Relaxed structures from a DFT study of the reaction O-H* + SiH2Cl2 → O-SiH2Cl* + HCl (first ligand exchange) on hydroxylated α-Al2O3(0001), with 15.3 bridging OH per nm²

They can include metastable forms and reference structures, such as a clean host or a free molecule. Learned potentials proposed many of the starting structures, and made any amorphous part.

A slab (Al49ClH22O84Si), relaxed in r2SCAN+rVV10 with the first 35 atoms held:
157
Lattice="12.5758 0 0 -6.2879 10.891 0 0 0 25" pbc="T T F"
Al 0.001 0 6
Al 8.085 1.556 6
Al 3.594 3.112 6
Al -0.897 4.668 6
Al 7.187 6.224 6
Al 2.696 7.78 6
Al -1.796 9.335 6
O 11.002 0.59 6.137
O 1.299 1.069 6.137
O 3.871 1.453 6.137
O 6.511 2.146 6.137
O 9.383 2.625 6.137
O -0.621 3.009 6.137
O 2.019 3.702 6.137
O 4.892 4.181 6.137
O 7.464 4.565 6.137
O -2.472 5.258 6.137
O 0.401 5.737 6.137
O 2.972 6.121 6.137
O 5.612 6.814 6.137
O -4.091 7.293 6.137
O -1.519 7.677 6.137
O 1.121 8.369 6.137
O 3.994 8.848 6.137
O 6.565 9.233 6.137
O -3.37 9.925 6.137
O -0.498 10.404 6.137
O 2.074 10.789 6.137
Al 5.391 1.038 7.002
Al 0.899 2.594 7.002
Al 8.984 4.149 7.002
Al 4.492 5.705 7.002
Al 0.001 7.261 7.002
Al -4.491 8.817 7.002
Al 3.594 10.373 7.002
Al 2.695 0.519 7.279
Al 10.78 2.075 7.281
Al 6.289 3.631 7.281
Al 1.797 5.186 7.281
Al -2.694 6.742 7.281
Al 5.391 8.299 7.281
Al 0.899 9.855 7.28
O 4.277 0.065 8.278
O 6.79 0.559 8.278
O 9.597 0.932 8.279
O -0.216 1.622 8.279
O 2.298 2.115 8.275
O 5.107 2.488 8.278
O 7.869 3.177 8.28
O 10.381 3.671 8.276
O 0.616 4.047 8.279
O 3.376 4.736 8.284
O 5.89 5.227 8.275
O 8.7 5.601 8.278
O -1.111 6.288 8.283
O 1.4 6.783 8.281
O 4.204 7.154 8.285
O 6.97 7.845 8.278
O -3.091 8.338 8.276
O -0.281 8.711 8.279
O 2.477 9.402 8.28
O 4.992 9.894 8.278
O -4.775 10.268 8.277
Al 3.594 3.109 9.149
Al 7.186 6.221 9.149
Al 2.693 7.783 9.147
Al -1.794 9.334 9.146
Al 0.002 0.001 9.151
Al 8.086 1.556 9.152
Al -0.897 4.664 9.152
Al 5.389 1.038 9.61
Al 0.897 2.595 9.611
Al 8.982 4.15 9.611
Al 4.486 5.704 9.615
Al -0.001 7.261 9.614
Al -4.493 8.818 9.608
Al 3.593 10.376 9.612
O 8.363 0.117 10.468
O 11.187 0.48 10.466
O 1.113 0.965 10.463
O 3.871 1.674 10.461
O 6.698 2.03 10.468
O 9.199 2.52 10.466
O -0.625 3.236 10.455
O 2.21 3.585 10.459
O 4.711 4.073 10.461
O 7.463 4.787 10.462
O -2.284 5.148 10.464
O 0.226 5.644 10.484
O 2.953 6.341 10.489
O 5.799 6.7 10.459
O 8.297 7.188 10.461
O -1.522 7.9 10.46
O 1.305 8.255 10.48
O 3.807 8.741 10.46
O 6.565 9.458 10.459
O -3.188 9.816 10.462
O -0.682 10.299 10.462
Al 2.694 0.52 11.388
Al 10.785 2.079 11.389
Al 6.293 3.628 11.388
Al 1.805 5.161 11.408
Al -2.702 6.741 11.381
Al 5.403 8.301 11.381
Al 0.899 9.853 11.387
Al 12.553 0.023 11.723
Al 8.068 1.575 11.725
Al 3.581 3.125 11.717
Al -0.915 4.696 11.725
Al 7.163 6.242 11.721
Al 2.695 7.793 11.71
Al -1.827 9.359 11.711
O 0.63 4.224 12.539
O 4.244 7.32 12.529
O 6.946 0.436 12.611
H 4.814 0.607 12.649
O 9.609 1.103 12.571
O -0.42 1.547 12.622
O 2.443 2.004 12.6
H 0.337 2.157 12.639
O 5.118 2.65 12.566
O 7.665 3.096 12.627
O -2.038 3.564 12.61
O 3.178 4.646 12.611
O 6.04 5.109 12.608
H 3.922 5.268 12.646
O 8.705 5.766 12.562
O -1.328 6.223 12.621
H -0.62 6.885 12.605
O 6.77 7.767 12.621
O -2.951 8.227 12.599
H 7.528 8.376 12.646
O -0.287 8.882 12.563
O 2.275 9.299 12.642
O 5.137 9.781 12.601
O -4.769 10.438 12.564
O -2.22 10.876 12.624
H 8.418 3.711 12.65
H 3.031 9.911 12.682
O 1.603 6.703 12.752
H 7.329 0.166 13.449
H 2.806 1.741 13.449
H -1.655 3.295 13.448
H 6.431 4.827 13.438
H -2.578 7.952 13.439
H 5.509 9.491 13.438
H 9.777 1.364 13.476
H 5.274 2.911 13.473
H 0.824 4.354 13.471
H 8.88 6.009 13.471
H 4.421 7.485 13.454
H -0.174 9.184 13.465
H -4.6 10.681 13.474
Si 1.626 6.945 14.345
H 0.604 7.9 14.819
H 2.949 7.332 14.878
Cl 1.16 5.23 15.447

A slab (Al49ClH22O84Si), relaxed in r2SCAN+rVV10 with the first 35 atoms held:
157
Lattice="12.5758 0 0 -6.2879 10.891 0 0 0 25" pbc="T T F"
Al 0.001 0 6
Al 8.085 1.556 6
Al 3.594 3.112 6
Al -0.897 4.668 6
Al 7.187 6.224 6
Al 2.696 7.78 6
Al -1.796 9.335 6
O 11.002 0.59 6.137
O 1.299 1.069 6.137
O 3.871 1.453 6.137
O 6.511 2.146 6.137
O 9.383 2.625 6.137
O -0.621 3.009 6.137
O 2.019 3.702 6.137
O 4.892 4.181 6.137
O 7.464 4.565 6.137
O -2.472 5.258 6.137
O 0.401 5.737 6.137
O 2.972 6.121 6.137
O 5.612 6.814 6.137
O -4.091 7.293 6.137
O -1.519 7.677 6.137
O 1.121 8.369 6.137
O 3.994 8.848 6.137
O 6.565 9.233 6.137
O -3.37 9.925 6.137
O -0.498 10.404 6.137
O 2.074 10.788 6.137
Al 5.39 1.038 7.002
Al 0.899 2.594 7.002
Al 8.984 4.149 7.002
Al 4.492 5.705 7.002
Al 0.001 7.261 7.002
Al -4.49 8.817 7.002
Al 3.594 10.373 7.002
Al 2.695 0.52 7.282
Al 10.78 2.073 7.281
Al 6.289 3.63 7.28
Al 1.799 5.187 7.282
Al -2.695 6.742 7.279
Al 5.39 8.3 7.282
Al 0.901 9.855 7.28
O 4.28 0.065 8.284
O 6.789 0.557 8.279
O 9.598 0.933 8.276
O -0.213 1.624 8.281
O 2.298 2.121 8.284
O 5.108 2.489 8.281
O 7.867 3.175 8.28
O 10.379 3.67 8.274
O 0.617 4.048 8.284
O 3.375 4.73 8.284
O 5.887 5.223 8.277
O 8.695 5.598 8.275
O -1.115 6.289 8.278
O 1.4 6.781 8.281
O 4.204 7.151 8.281
O 6.971 7.848 8.274
O -3.088 8.339 8.276
O -0.282 8.71 8.282
O 2.477 9.4 8.278
O 4.995 9.898 8.275
O -4.77 10.272 8.277
Al -0.904 4.665 9.142
Al 7.183 6.224 9.145
Al -1.794 9.333 9.149
Al 0.006 0.004 9.157
Al 8.087 1.552 9.152
Al 3.599 3.109 9.154
Al 2.696 7.781 9.158
Al 5.392 1.034 9.617
Al 0.897 2.597 9.619
Al 8.968 4.145 9.608
Al 4.489 5.704 9.614
Al 0.002 7.264 9.605
Al -4.489 8.824 9.605
Al 3.6 10.375 9.61
O 8.302 7.185 10.443
O 3.816 8.74 10.445
O 8.367 0.12 10.458
O 11.191 0.484 10.465
O 1.118 0.972 10.473
O 3.866 1.674 10.461
O 6.694 2.031 10.469
O 9.192 2.519 10.463
O -0.63 3.239 10.458
O 2.2 3.601 10.499
O 4.691 4.079 10.482
O 7.453 4.787 10.463
O -2.3 5.147 10.454
O 0.199 5.644 10.471
O 2.968 6.317 10.481
O 5.805 6.704 10.453
O -1.516 7.892 10.472
O 1.313 8.239 10.478
O 6.576 9.47 10.453
O -3.175 9.814 10.462
O -0.666 10.286 10.477
Al 2.703 0.513 11.399
Al 10.774 2.071 11.387
Al 6.284 3.635 11.4
Al 1.761 5.192 11.388
Al -2.723 6.736 11.371
Al 5.419 8.321 11.387
Al 0.94 9.836 11.374
Al -0.017 0.029 11.738
Al 8.053 1.576 11.725
Al 3.578 3.123 11.728
Al -0.952 4.69 11.704
Al 7.169 6.253 11.71
Al 2.767 7.771 11.734
Al -1.803 9.347 11.712
O 5.123 2.655 12.547
O 6.948 0.407 12.612
O 9.596 1.104 12.566
O -0.429 1.554 12.627
O 2.462 1.988 12.619
O 7.648 3.101 12.625
O 10.509 3.56 12.6
O 0.571 4.247 12.571
O 6.012 5.152 12.602
O 8.691 5.758 12.552
O -1.379 6.2 12.634
H -0.774 6.95 12.649
O 4.305 7.39 12.567
O 6.811 7.788 12.588
O -2.953 8.23 12.58
H 7.569 8.394 12.61
O -0.26 8.808 12.609
O 2.293 9.293 12.604
O 5.128 9.793 12.577
O -4.759 10.442 12.567
O -2.194 10.857 12.628
H 4.835 0.594 12.654
H 0.32 2.173 12.663
H 8.405 3.71 12.657
O 3.146 4.621 12.706
H 4.603 6.474 12.652
O 1.687 6.634 12.687
H 3.052 9.9 12.662
H 0.905 7.152 12.904
H 7.364 0.148 13.439
H -1.678 3.285 13.433
H 5.372 9.421 13.428
H 9.774 1.34 13.476
H 2.832 1.734 13.469
H 5.265 2.836 13.479
H 0.651 4.578 13.47
H 6.335 4.894 13.469
H 8.869 5.989 13.463
H -2.669 7.983 13.462
H -0.156 9.211 13.475
H -4.604 10.672 13.483
Si 3.023 5.018 14.266
H 3.712 6.239 14.689
H 1.664 4.927 14.85
Cl 4.013 3.513 15.379

A slab (Al49ClH22O84Si), relaxed in r2SCAN+rVV10 with the first 35 atoms held:
157
Lattice="12.5758 0 0 -6.2879 10.891 0 0 0 25" pbc="T T F"
Al 0.001 0 6
Al 8.085 1.556 6
Al 3.594 3.112 6
Al -0.897 4.668 6
Al 7.187 6.224 6
Al 2.696 7.78 6
Al -1.796 9.335 6
O 11.002 0.59 6.137
O 1.299 1.069 6.137
O 3.871 1.453 6.137
O 6.511 2.146 6.137
O 9.383 2.625 6.137
O -0.621 3.009 6.137
O 2.019 3.702 6.137
O 4.892 4.181 6.137
O 7.464 4.565 6.137
O -2.472 5.258 6.137
O 0.401 5.737 6.137
O 2.972 6.121 6.137
O 5.612 6.814 6.137
O -4.091 7.293 6.137
O -1.519 7.677 6.137
O 1.121 8.369 6.137
O 3.994 8.848 6.137
O 6.565 9.233 6.137
O -3.37 9.925 6.137
O -0.498 10.404 6.137
O 2.074 10.789 6.137
Al 5.391 1.038 7.002
Al 0.899 2.594 7.002
Al 8.984 4.149 7.002
Al 4.492 5.705 7.002
Al 0.001 7.261 7.002
Al -4.491 8.817 7.002
Al 3.594 10.373 7.002
Al 2.695 0.518 7.282
Al 10.779 2.074 7.281
Al 6.291 3.63 7.28
Al 1.797 5.189 7.278
Al -2.696 6.743 7.28
Al 5.391 8.299 7.281
Al 0.9 9.855 7.282
O 4.276 0.066 8.284
O 6.788 0.558 8.279
O 9.597 0.931 8.278
O -0.213 1.621 8.279
O 2.298 2.119 8.283
O 5.108 2.488 8.28
O 7.866 3.175 8.282
O 10.378 3.669 8.273
O 0.618 4.047 8.283
O 3.378 4.732 8.28
O 5.889 5.224 8.278
O 8.697 5.599 8.278
O -1.117 6.29 8.274
O 1.401 6.784 8.279
O 4.207 7.155 8.275
O 6.972 7.846 8.276
O -3.092 8.34 8.277
O -0.283 8.712 8.283
O 2.476 9.399 8.283
O 4.992 9.893 8.277
O -4.773 10.271 8.278
Al 3.602 3.111 9.142
Al -0.909 4.665 9.141
Al 8.086 1.552 9.156
Al 7.189 6.225 9.151
Al 2.701 7.781 9.158
Al -1.799 9.334 9.157
Al -6.286 10.889 9.152
Al 5.392 1.029 9.616
Al 0.894 2.592 9.612
Al 8.971 4.147 9.617
Al 4.502 5.706 9.6
Al -0.011 7.274 9.603
Al -4.49 8.816 9.612
Al 3.591 10.372 9.616
O -0.628 3.233 10.449
O 0.201 5.644 10.445
O 5.798 6.714 10.447
O 8.358 0.115 10.465
O 11.189 0.479 10.465
O 1.119 0.971 10.471
O 3.865 1.67 10.466
O 6.688 2.029 10.473
O 9.194 2.515 10.464
O 2.216 3.603 10.484
O 4.693 4.072 10.476
O 7.451 4.786 10.466
O -2.291 5.142 10.463
O 2.982 6.336 10.456
O 8.301 7.183 10.461
O -1.526 7.897 10.463
O 1.307 8.232 10.488
O 3.806 8.739 10.467
O 6.569 9.464 10.458
O -3.185 9.81 10.47
O -0.68 10.289 10.471
Al 1.759 5.213 11.304
Al 2.697 0.505 11.401
Al 10.777 2.072 11.392
Al 6.296 3.617 11.412
Al -2.696 6.734 11.396
Al 5.402 8.306 11.375
Al 0.908 9.843 11.399
Al 12.556 0.028 11.725
Al 8.062 1.572 11.732
Al 3.578 3.089 11.706
Al -0.921 4.678 11.713
Al 7.162 6.244 11.719
Al 2.674 7.775 11.749
Al -1.809 9.345 11.731
O 0.649 4.199 12.506
H 4.255 5.12 12.51
O 5.975 5.134 12.54
O 6.93 0.434 12.602
O 9.604 1.097 12.566
O -0.424 1.548 12.622
O 2.452 2.018 12.626
H 0.322 2.17 12.649
O 5.099 2.676 12.592
O 7.653 3.094 12.622
O -2.041 3.556 12.602
O 8.696 5.76 12.561
O -1.314 6.195 12.619
O 4.251 7.348 12.582
O 6.771 7.77 12.61
O -2.945 8.217 12.605
H 7.533 8.372 12.643
O -0.265 8.845 12.567
O 2.267 9.302 12.629
O 5.146 9.785 12.604
O -4.767 10.445 12.572
O -2.216 10.87 12.627
H 4.826 0.591 12.67
H 8.388 3.726 12.671
O 3.335 4.74 12.662
O 1.746 6.517 12.702
H -0.586 6.836 12.666
H 3.022 9.913 12.67
H 0.755 4.45 13.431
H 5.531 9.513 13.441
H 7.267 0.185 13.465
H 9.777 1.322 13.48
H 2.829 1.754 13.47
H 5.213 2.965 13.503
H -1.685 3.287 13.452
H 6.013 5.023 13.5
H 8.845 5.963 13.485
H 4.41 7.687 13.465
H -2.603 7.949 13.461
H -0.075 9.054 13.482
H -4.601 10.678 13.485
Si 2.658 5.811 13.973
H 1.684 4.944 14.684
H 2.867 7.054 14.751
Cl 4.431 4.949 15.221
